Relaxed crystal structures

HgNiF6 (R-3), relaxed in r2SCAN+U:
{"group": "R-3", "cell": {"a": 4.998, "c": 13.955}, "sites": [["Hg", "3a", 0, 0, 0], ["Ni", "3b", 0, 0, 0.5], ["F", "18f", 0.0302, 0.3042, 0.4262]]}

Ni2F7 (Imma), relaxed in r2SCAN+U:
{"group": "Imma", "cell": {"a": 6.844, "b": 10.202, "c": 6.233}, "sites": [["Ni", "4a", 0, 0, 0], ["Ni", "4c", 0.25, 0.25, 0.25], ["F", "4e", 0, 0.25, 0.3579], ["F", "8h", 0, 0.0283, 0.7242], ["F", "16j", 0.1863, 0.122, 0.0301]]}

LiNiF4 (Cmm2), relaxed in r2SCAN+U:
{"group": "Cmm2", "cell": {"a": 6.389, "b": 6.642, "c": 8.71}, "sites": [["Ni", "2a", 0, 0, 0], ["Ni", "2b", 0, 0.5, 0.4956], ["Ni", "2a", 0, 0, 0.6563], ["Li", "2b", 0, 0.5, 0.1694], ["Li", "2a", 0, 0, 0.3376], ["Li", "2b", 0, 0.5, 0.8354], ["F", "4d", 0.2792, 0, -0.0019], ["F", "4d", 0.3107, 0, 0.3424], ["F", "4d", 0.3105, 0, 0.6574], ["F", "4e", 0, 0.1833, 0.1461], ["F", "4e", 0, 0.2026, 0.4985], ["F", "4e", 0, 0.1843, 0.8465]]}

Hg2Ni3F12 (R-3), relaxed in r2SCAN+U:
{"group": "R-3", "cell": {"a": 5.166, "c": 28.264}, "sites": [["Ni", "3a", 0, 0, 0], ["Ni", "6c", 0, 0, 0.1665], ["Hg", "6c", 0, 0, 0.411], ["F", "18f", 0.2965, 0.0299, 0.0362], ["F", "18f", 0.3343, 0.3135, 0.128]]}

Li5Ni2F12 (C2), relaxed in r2SCAN+U:
{"group": "C2", "cell": {"a": 4.787, "b": 8.436, "c": 8.817, "beta": 90.71}, "sites": [["Li", "2a", 0, 0, 0], ["Li", "4c", 0, 0.6587, 0.2349], ["Li", "4c", 0.0094, 0.0016, 0.7135], ["Ni", "2a", 0, 0.3274, 0], ["Ni", "2b", 0, 0.3308, 0.5], ["F", "4c", 0.1512, 0.4814, 0.6164], ["F", "4c", 0.1547, 0.1601, 0.126], ["F", "4c", 0.1593, 0.182, 0.6155], ["F", "4c", 0.1802, 0.4857, 0.1262], ["F", "4c", 0.1936, 0.8316, 0.1145], ["F", "4c", 0.1973, 0.8287, 0.6153]]}

Ca2Ni3F12 (R-3), relaxed in r2SCAN+U:
{"group": "R-3", "cell": {"a": 5.133, "c": 28.464}, "sites": [["Ni", "3a", 0, 0, 0], ["Ni", "6c", 0, 0, 0.1664], ["Ca", "6c", 0, 0, 0.4122], ["F", "18f", 0.2938, 0.0246, 0.036], ["F", "18f", 0.3348, 0.3186, 0.1279]]}

Na4Ni3F12 (R-3), relaxed in r2SCAN+U:
{"group": "R-3", "cell": {"a": 5.307, "c": 27.771}, "sites": [["Ni", "3a", 0, 0, 0], ["Ni", "6c", 0, 0, 0.1625], ["Na", "6c", 0, 0, 0.4243], ["Na", "6c", 0, 0, 0.7282], ["F", "18f", 0.244, -0.0563, 0.0361], ["F", "18f", 0.3506, 0.3048, 0.1266]]}

Ni2F5 (C2/c), relaxed in r2SCAN+U:
{"group": "C2/c", "cell": {"a": 7.192, "b": 7.183, "c": 6.832, "beta": 117.71}, "sites": [["Ni", "4a", 0, 0, 0], ["Ni", "4b", 0, 0.5, 0], ["F", "4e", 0, 0.0883, 0.25], ["F", "8f", 0.3094, -0.0296, 0.1585], ["F", "8f", 0.0314, 0.2389, -0.0518]]}
